Relaxed structures: Im-3m Ta(110) on Cm ScAl3N4(010) [wurtzite (11-20)]

15 cells of Ta(110) on 2 of ScAl3N4(010), with [1-13] along [001]; the film is strained by +3.2% and −4.8% in the plane and +1.0% along its normal. The learned potential PET-MAD placed the film on the substrate, for up to three pairs of terminations. DFT then relaxed up to 6 Å on each side of the interface, with the rest of the substrate held and the rest of the film rigid, and the same atoms of each slab alone.

The interface (Al72N96Sc24Ta75), relaxed in r2SCAN+rVV10:
267
Lattice="5.592 0 0 0.0007 20.2223 0 0 0 43.2" pbc="T T F"
Sc 2.716 4.989 6.94
Sc 2.717 15.1 6.94
N 4.553 9.406 7.021
N 4.553 19.517 7.021
N 4.642 4.471 7.224
N 4.642 14.582 7.224
N 2.857 1.934 7.307
N 2.779 6.927 7.301
N 2.858 12.045 7.307
N 2.779 17.038 7.301
Al 3.014 0.13 7.391
Al 4.407 7.66 7.425
Al 3.014 10.241 7.391
Al 4.408 17.771 7.425
Al 4.484 2.709 7.518
Al 4.484 12.82 7.518
N 1.727 4.414 8.635
Sc 0.026 10.06 8.616
N 1.728 14.525 8.635
Sc 0.026 20.172 8.616
Al 5.574 5.096 8.714
Al 5.574 15.207 8.714
N 0.006 2.033 8.812
Al 1.829 2.548 8.761
N 0.002 7.06 8.769
Al 1.869 7.601 8.757
N 2.005 9.515 8.755
N 0.006 12.145 8.812
Al 1.83 12.659 8.761
N 0.002 17.171 8.769
Al 1.869 17.712 8.757
N 2.005 19.626 8.755
Sc 2.772 5.04 10.293
N 4.581 9.48 10.293
Sc 2.773 15.152 10.293
N 4.581 19.592 10.293
Al 2.841 0.035 10.361
N 2.82 2.008 10.366
Al 4.686 2.615 10.402
N 4.776 4.523 10.358
N 2.784 7.117 10.381
Al 4.636 7.603 10.386
Al 2.841 10.146 10.361
N 2.82 12.119 10.366
Al 4.686 12.726 10.402
N 4.776 14.634 10.358
N 2.784 17.228 10.381
Al 4.636 17.714 10.386
Sc 0.001 -0.002 11.947
N 0.002 2.079 11.947
Al 1.863 2.544 11.947
N 1.758 4.414 11.947
Al 0.037 5.108 11.947
N 0.039 7.068 11.947
Al 1.907 7.681 11.947
N 1.998 9.583 11.947
Sc 0.002 10.11 11.947
N 0.003 12.19 11.947
Al 1.863 12.656 11.947
N 1.758 14.525 11.947
Al 0.037 15.219 11.947
N 0.04 17.179 11.947
Al 1.907 17.792 11.947
N 1.998 19.694 11.947
Al 2.833 0.052 13.548
N 2.835 2.012 13.548
Al 4.702 2.625 13.548
N 4.794 4.527 13.548
Sc 2.797 5.054 13.548
N 2.799 7.134 13.548
Al 4.659 7.6 13.548
N 4.554 9.47 13.548
Al 2.833 10.163 13.548
N 2.835 12.123 13.548
Al 4.703 12.736 13.548
N 4.794 14.639 13.548
Sc 2.798 15.165 13.548
N 2.799 17.245 13.548
Al 4.659 17.711 13.548
N 4.555 19.581 13.548
Sc 0.001 -0.002 15.148
N 0.002 2.079 15.148
Al 1.863 2.544 15.148
N 1.758 4.414 15.148
Al 0.037 5.108 15.148
N 0.039 7.068 15.148
Al 1.907 7.681 15.148
N 1.998 9.583 15.148
Sc 0.002 10.11 15.148
N 0.003 12.19 15.148
Al 1.863 12.656 15.148
N 1.758 14.525 15.148
Al 0.037 15.219 15.148
N 0.04 17.179 15.148
Al 1.907 17.792 15.148
N 1.998 19.694 15.148
Al 2.833 0.052 16.749
N 2.835 2.012 16.749
Al 4.702 2.625 16.749
N 4.794 4.527 16.749
Sc 2.797 5.054 16.749
N 2.799 7.134 16.749
Al 4.659 7.6 16.749
N 4.554 9.47 16.749
Al 2.833 10.163 16.749
N 2.835 12.123 16.749
Al 4.703 12.736 16.749
N 4.794 14.639 16.749
Sc 2.798 15.165 16.749
N 2.799 17.245 16.749
Al 4.659 17.711 16.749
N 4.555 19.581 16.749
Sc 0.001 -0.002 18.35
N 0.002 2.079 18.35
Al 1.863 2.544 18.35
N 1.758 4.414 18.35
Al 0.037 5.108 18.35
N 0.039 7.068 18.35
Al 1.907 7.681 18.35
N 1.998 9.583 18.35
Sc 0.002 10.11 18.35
N 0.003 12.19 18.35
Al 1.863 12.656 18.35
N 1.758 14.525 18.35
Al 0.037 15.219 18.35
N 0.04 17.179 18.35
Al 1.907 17.792 18.35
N 1.998 19.694 18.35
N 4.813 4.498 19.949
N 2.841 7.09 19.904
Al 4.678 7.6 19.921
Al 2.856 10.174 19.915
N 2.821 12.147 19.939
Al 4.689 12.746 19.927
N 4.762 14.647 19.943
N 2.756 17.217 19.94
Al 4.612 17.708 19.92
Al 2.796 0.045 19.974
N 2.825 2.018 19.964
Al 4.706 2.603 19.966
Sc 2.817 5.017 19.974
N 4.578 9.477 19.956
Sc 2.751 15.138 20.043
N 4.531 19.593 19.958
Al 0.089 5.082 21.513
N 0.112 7.02 21.46
Al 1.961 7.638 21.485
N 2.025 9.528 21.467
Sc 0.067 10.126 21.537
N 5.58 12.193 21.503
Al 1.828 12.683 21.528
N 5.527 17.168 21.518
Al 1.802 17.744 21.51
N 0.007 2.075 21.6
Al 1.866 2.56 21.559
Al 5.555 15.209 21.571
N 1.912 19.665 21.561
Sc 5.514 20.209 21.607
N 1.827 4.437 21.655
N 1.718 14.549 21.737
Al 4.771 7.556 23.015
Al 2.938 10.115 22.97
N 2.832 12.062 23.009
Al 4.455 17.716 23.045
N 2.833 2.016 23.135
N 4.84 4.523 23.118
N 2.927 7.136 23.058
N 4.617 9.396 23.07
Al 4.659 12.661 23.113
N 4.643 14.575 23.122
N 2.661 17.095 23.068
Al 2.674 0.042 23.22
Al 4.721 2.616 23.227
N 4.38 19.58 23.166
Sc 2.851 5.09 23.311
Sc 2.618 14.997 23.543
N 5.438 17.213 24.544
Al 1.691 17.706 24.545
Al 0.074 5.243 24.612
N 0.321 7.178 24.552
N 2.077 9.82 24.609
Al 1.834 11.825 24.605
N 5.535 11.857 24.561
Al 5.351 15.334 24.647
Al 1.927 2.592 24.684
Al 2.171 7.818 24.669
Sc 5.543 9.604 24.835
N 1.734 19.622 24.782
N 0.016 2.101 24.942
Sc 5.329 20.129 24.872
N 1.829 4.494 25.027
N 1.321 14.71 25.537
Ta 5.244 12.038 26.538
Ta 4.868 17.359 26.597
Ta 4.093 2.421 26.727
Ta 3.439 5.147 26.736
Ta 0.367 6.851 26.745
Ta 2.672 10.473 26.814
Ta 1.481 1.232 26.909
Ta 0.879 3.963 26.9
Ta 2.508 13.287 26.899
Ta 2.301 16.084 26.934
Ta 1.913 18.786 26.937
Ta 5.221 14.682 27.146
Ta 3.182 7.76 27.239
Ta 4.4 19.972 27.441
Ta 5.584 9.46 27.495
Ta 2.473 3.223 29.247
Ta 2.008 5.849 29.234
Ta 5.475 1.907 29.256
Ta 5.006 4.55 29.264
Ta 1.306 11.332 29.27
Ta 3.957 12.674 29.261
Ta 0.66 16.687 29.251
Ta 3.279 18.018 29.303
Ta 2.826 0.554 29.397
Ta 4.685 7.203 29.399
Ta 1.677 8.572 29.443
Ta 1.046 14.008 29.366
Ta 3.628 15.337 29.356
Ta 0.348 19.382 29.441
Ta 4.163 9.961 29.493
Ta 1.343 1.19 31.694
Ta 3.953 2.538 31.694
Ta 0.97 3.886 31.694
Ta 3.58 5.234 31.694
Ta 0.598 6.582 31.694
Ta 3.207 7.931 31.694
Ta 0.225 9.279 31.694
Ta 2.834 10.627 31.694
Ta 5.444 11.975 31.694
Ta 2.462 13.323 31.694
Ta 5.071 14.671 31.694
Ta 2.089 16.02 31.694
Ta 4.699 17.368 31.694
Ta 1.716 18.716 31.694
Ta 4.326 20.064 31.694
Ta 2.833 0.515 34.072
Ta 5.442 1.863 34.072
Ta 2.46 3.211 34.072
Ta 5.07 4.559 34.072
Ta 2.087 5.907 34.072
Ta 4.697 7.255 34.072
Ta 1.715 8.604 34.072
Ta 4.324 9.952 34.072
Ta 1.342 11.3 34.072
Ta 3.952 12.648 34.072
Ta 0.969 13.996 34.072
Ta 3.579 15.344 34.072
Ta 0.597 16.692 34.072
Ta 3.206 18.041 34.072
Ta 0.224 19.389 34.072
Ta 1.339 1.191 36.304
Ta 3.948 2.539 36.304
Ta 0.966 3.887 36.304
Ta 3.575 5.235 36.304
Ta 0.593 6.583 36.304
Ta 3.203 7.931 36.304
Ta 0.22 9.28 36.304
Ta 2.83 10.628 36.304
Ta 5.44 11.976 36.304
Ta 2.457 13.324 36.304
Ta 5.067 14.672 36.304
Ta 2.085 16.02 36.304
Ta 4.694 17.369 36.304
Ta 1.712 18.717 36.304
Ta 4.322 20.065 36.304

The strained slab of Im-3m Ta(110) alone (Ta75), relaxed in r2SCAN+rVV10:
75
Lattice="5.592 0 0 0.0007 20.2223 0 0 0 22.4" pbc="T T F"
Ta 1.338 1.159 6.57
Ta 3.947 2.507 6.57
Ta 0.963 3.855 6.57
Ta 3.574 5.203 6.57
Ta 0.593 6.552 6.57
Ta 3.201 7.899 6.57
Ta 0.218 9.247 6.57
Ta 2.829 10.596 6.57
Ta 5.439 11.944 6.57
Ta 2.455 13.292 6.57
Ta 5.064 14.64 6.57
Ta 2.084 15.988 6.57
Ta 4.694 17.336 6.57
Ta 1.71 18.685 6.57
Ta 4.32 20.033 6.57
Ta 2.828 0.484 8.84
Ta 5.438 1.832 8.84
Ta 2.455 3.18 8.84
Ta 5.065 4.529 8.84
Ta 2.083 5.877 8.84
Ta 4.693 7.225 8.84
Ta 1.71 8.573 8.84
Ta 4.32 9.921 8.84
Ta 1.338 11.269 8.84
Ta 3.947 12.617 8.84
Ta 0.965 13.966 8.84
Ta 3.574 15.314 8.84
Ta 0.592 16.662 8.84
Ta 3.202 18.01 8.84
Ta 0.219 19.358 8.84
Ta 1.337 1.157 11.201
Ta 3.947 2.505 11.201
Ta 0.964 3.853 11.201
Ta 3.574 5.201 11.201
Ta 0.592 6.549 11.201
Ta 3.201 7.897 11.201
Ta 0.219 9.246 11.201
Ta 2.829 10.594 11.201
Ta 5.438 11.942 11.201
Ta 2.456 13.29 11.201
Ta 5.066 14.638 11.201
Ta 2.083 15.986 11.201
Ta 4.693 17.334 11.201
Ta 1.71 18.683 11.201
Ta 4.32 20.031 11.201
Ta 2.827 0.481 13.579
Ta 5.437 1.83 13.579
Ta 2.454 3.178 13.579
Ta 5.064 4.526 13.579
Ta 2.082 5.874 13.579
Ta 4.691 7.222 13.579
Ta 1.709 8.57 13.579
Ta 4.319 9.919 13.579
Ta 1.336 11.267 13.579
Ta 3.946 12.615 13.579
Ta 0.963 13.963 13.579
Ta 3.573 15.311 13.579
Ta 0.591 16.659 13.579
Ta 3.2 18.008 13.579
Ta 0.218 19.356 13.579
Ta 1.333 1.157 15.811
Ta 3.942 2.506 15.811
Ta 0.96 3.854 15.811
Ta 3.57 5.202 15.811
Ta 0.587 6.55 15.811
Ta 3.197 7.898 15.811
Ta 0.215 9.246 15.811
Ta 2.824 10.595 15.811
Ta 5.434 11.943 15.811
Ta 2.452 13.291 15.811
Ta 5.061 14.639 15.811
Ta 2.079 15.987 15.811
Ta 4.689 17.335 15.811
Ta 1.706 18.683 15.811
Ta 4.316 20.032 15.811
